Relaxed structures from a DFT study of gaseous Hf(NCO)3; name: tris(isocyanato)hafnium

They can include metastable forms and fragments. An ion may have rearranged or come apart. Learned potentials proposed many of the starting structures.

The neutral form of Hf(NCO)3 (3 C, 1 Hf, 3 N and 3 O atoms, doublet), relaxed in ωB97X-D3(BJ):
10
pbc="F F F"
Hf -0.001 -0.003 0
O -0.332 4.373 0.368
C -0.245 3.216 0.27
N -0.155 2.019 0.169
O 2.91 -1.745 -2.809
C 2.139 -1.289 -2.066
N 1.34 -0.818 -1.296
O -2.574 -2.615 2.44
C -1.893 -1.926 1.795
N -1.188 -1.212 1.128

The cation of Hf(NCO)3 (3 C, 1 Hf, 3 N and 3 O atoms, charge +1, singlet), relaxed in ωB97X-D3(BJ):
10
pbc="F F F"
Hf -0.583 0.256 -0.773
O -0.863 3.075 2.48
C -0.844 2.373 1.574
N -0.832 1.63 0.602
O -1.606 -3.604 0.861
C -1.397 -2.588 0.371
N -1.182 -1.506 -0.159
O 3.585 0.039 -1.867
C 2.461 0.119 -1.653
N 1.261 0.207 -1.435

The anion of Hf(NCO)3 (3 C, 1 Hf, 3 N and 3 O atoms, charge -1, singlet), relaxed in ωB97X-D3(BJ):
10
pbc="F F F"
Hf -0.001 -0.004 -0.001
O -0.326 4.432 0.365
C -0.24 3.258 0.267
N -0.154 2.073 0.167
O 2.957 -1.777 -2.835
C 2.173 -1.316 -2.081
N 1.381 -0.852 -1.318
O -2.626 -2.636 2.469
C -1.932 -1.94 1.814
N -1.232 -1.237 1.152
